Relaxed surfaces of OsRh2Pt3CoNi2 (I4mm)

Miller indices refer to the conventional cell with roughly a = 2.7 Å, c = 33.1 Å. A slab's termination, or an adsorbate's site, needn't be the most stable one. Unless it was free, the lattice is the bulk crystal's, which may come from another functional.

A (001) slab (2 Co, 4 Ni, 2 Os, 6 Pt and 4 Rh atoms, net moment 0.4 μB), relaxed in r2SCAN with the first 9 atoms held:
18
Lattice="2.6951 0 0 0 2.6951 0 0 0 45.5389" pbc="T T F"
Rh 1.348 1.348 5.999
Os 0 0 7.776
Rh 1.348 1.348 9.646
Ni 0 0 11.438
Pt 1.348 1.348 13.23
Ni 0 0 15.014
Pt 1.348 1.348 16.835
Co 0 0 18.674
Pt 1.348 1.348 20.489
Rh 0 0 22.554
Os 1.348 1.348 24.393
Rh 0 0 26.262
Ni 1.348 1.348 28.054
Pt 0 0 29.847
Ni 1.348 1.348 31.636
Pt 0 0 33.441
Co 1.348 1.348 35.336
Pt 0 0 37.085

A (001) slab with N added as an adsorbate (10 Co, 1 N, 20 Ni, 10 Os, 30 Pt and 20 Rh atoms, net moment 0.9 μB), relaxed in r2SCAN with the first 45 atoms held:
91
Lattice="2.6951 5.3901 0 -5.3901 2.6951 0 0 0 45.5389" pbc="T T F"
Pt 0 0 5.954
Pt -2.695 2.695 5.954
Pt 0 2.695 5.954
Pt -2.695 5.39 5.954
Pt 0 5.39 5.954
Co -1.348 1.348 7.703
Co -4.043 4.043 7.703
Co -1.348 4.043 7.703
Co 1.348 4.043 7.703
Co -1.348 6.738 7.703
Pt 0 0 9.593
Pt -2.695 2.695 9.593
Pt 0 2.695 9.593
Pt -2.695 5.39 9.593
Pt 0 5.39 9.593
Ni -1.348 1.348 11.415
Ni -4.043 4.043 11.415
Ni -1.348 4.043 11.415
Ni 1.348 4.043 11.415
Ni -1.348 6.738 11.415
Pt 0 0 13.199
Pt -2.695 2.695 13.199
Pt 0 2.695 13.199
Pt -2.695 5.39 13.199
Pt 0 5.39 13.199
Ni -1.348 1.348 14.991
Ni -4.043 4.043 14.991
Ni -1.348 4.043 14.991
Ni 1.348 4.043 14.991
Ni -1.348 6.738 14.991
Rh 0 0 16.783
Rh -2.695 2.695 16.783
Rh 0 2.695 16.783
Rh -2.695 5.39 16.783
Rh 0 5.39 16.783
Os -1.348 1.348 18.649
Os -4.043 4.043 18.649
Os -1.348 4.043 18.649
Os 1.348 4.043 18.649
Os -1.348 6.738 18.649
Rh 0 0 20.489
Rh -2.695 2.695 20.489
Rh 0 2.695 20.489
Rh -2.695 5.39 20.489
Rh 0 5.39 20.489
Pt -1.348 1.347 22.555
Pt -4.043 4.043 22.555
Pt -1.348 4.043 22.553
Pt 1.348 4.042 22.555
Pt -1.347 6.739 22.555
Co 0 0 24.375
Co -2.693 2.701 24.375
Co -0.006 2.697 24.375
Co -2.689 5.388 24.375
Co -0.002 5.384 24.375
Pt -1.344 1.352 26.205
Pt -4.038 4.039 26.205
Pt -1.348 4.043 26.242
Pt 1.343 4.047 26.205
Pt -1.352 6.733 26.205
Ni 0 0 28.043
Ni -2.7 2.686 28.042
Ni 0.009 2.69 28.042
Ni -2.704 5.395 28.042
Ni 0.005 5.399 28.042
Pt -1.351 1.343 29.827
Pt -4.047 4.046 29.827
Pt 1.352 4.039 29.827
Pt -1.344 6.742 29.827
Pt -1.348 4.043 29.862
Ni 0 0 31.627
Ni -2.696 2.689 31.627
Ni 0.006 2.695 31.627
Ni -2.701 5.391 31.627
Ni 0 5.396 31.627
Rh -1.356 1.342 33.437
Rh -1.348 4.043 33.428
Rh 1.353 4.034 33.437
Rh -4.048 4.051 33.437
Rh -1.339 6.743 33.437
Os 0 0 35.218
Os -2.668 2.711 35.3
Os -0.016 2.723 35.3
Os -2.679 5.363 35.3
Os -0.028 5.374 35.3
Rh -1.326 1.305 37.141
Rh -4.085 4.021 37.141
Rh -1.348 4.043 37.107
Rh 1.39 4.064 37.141
Rh -1.369 6.781 37.141
N 0 0 37.994

A (001) slab with O added as an adsorbate (10 Co, 20 Ni, 1 O, 10 Os, 30 Pt and 20 Rh atoms, net moment 1 μB), relaxed in r2SCAN with the first 45 atoms held:
91
Lattice="2.6951 5.3901 0 -5.3901 2.6951 0 0 0 45.5389" pbc="T T F"
Pt 0 0 5.954
Pt -2.695 2.695 5.954
Pt 0 2.695 5.954
Pt -2.695 5.39 5.954
Pt 0 5.39 5.954
Co -1.348 1.348 7.703
Co -4.043 4.043 7.703
Co -1.348 4.043 7.703
Co 1.348 4.043 7.703
Co -1.348 6.738 7.703
Pt 0 0 9.593
Pt -2.695 2.695 9.593
Pt 0 2.695 9.593
Pt -2.695 5.39 9.593
Pt 0 5.39 9.593
Ni -1.348 1.348 11.415
Ni -4.043 4.043 11.415
Ni -1.348 4.043 11.415
Ni 1.348 4.043 11.415
Ni -1.348 6.738 11.415
Pt 0 0 13.199
Pt -2.695 2.695 13.199
Pt 0 2.695 13.199
Pt -2.695 5.39 13.199
Pt 0 5.39 13.199
Ni -1.348 1.348 14.991
Ni -4.043 4.043 14.991
Ni -1.348 4.043 14.991
Ni 1.348 4.043 14.991
Ni -1.348 6.738 14.991
Rh 0 0 16.783
Rh -2.695 2.695 16.783
Rh 0 2.695 16.783
Rh -2.695 5.39 16.783
Rh 0 5.39 16.783
Os -1.348 1.348 18.649
Os -4.043 4.043 18.649
Os -1.348 4.043 18.649
Os 1.348 4.043 18.649
Os -1.348 6.738 18.649
Rh 0 0 20.489
Rh -2.695 2.695 20.489
Rh 0 2.695 20.489
Rh -2.695 5.39 20.489
Rh 0 5.39 20.489
Pt -1.347 1.347 22.553
Pt -4.042 4.043 22.553
Pt -1.348 4.042 22.553
Pt 1.347 4.043 22.553
Pt -1.348 6.738 22.551
Co -5.383 2.693 24.371
Co -2.697 2.688 24.371
Co 0 2.695 24.37
Co -2.693 5.397 24.371
Co -0.007 5.392 24.371
Pt -1.352 1.352 26.2
Pt -4.047 4.038 26.2
Pt -1.343 4.047 26.2
Pt 1.352 4.038 26.2
Pt -1.348 6.738 26.237
Ni -0.009 0.005 28.033
Ni -2.69 2.704 28.033
Ni 0 2.695 28.035
Ni -2.7 5.381 28.033
Ni 0.009 5.385 28.033
Pt -1.344 1.344 29.816
Pt -4.039 4.046 29.816
Pt -1.351 4.039 29.816
Pt 1.344 4.046 29.816
Pt -1.348 6.738 29.856
Ni -5.388 2.697 31.616
Ni -2.693 2.693 31.616
Ni 0 2.695 31.613
Ni -2.697 5.392 31.616
Ni -0.002 5.389 31.616
Rh -1.345 1.336 33.411
Rh -4.031 4.045 33.411
Rh -1.359 4.04 33.411
Rh 1.345 4.054 33.411
Rh -1.348 6.738 33.437
Os 0 2.695 35.194
Os -2.713 2.713 35.298
Os -2.677 5.372 35.298
Os 0.018 5.408 35.298
Os 2.677 5.372 35.298
Rh -1.317 1.384 37.094
Rh -1.311 4.012 37.094
Rh 1.317 4.006 37.094
Rh -4.079 4.073 37.094
Rh -1.348 6.738 37.069
O 0 2.695 38.198
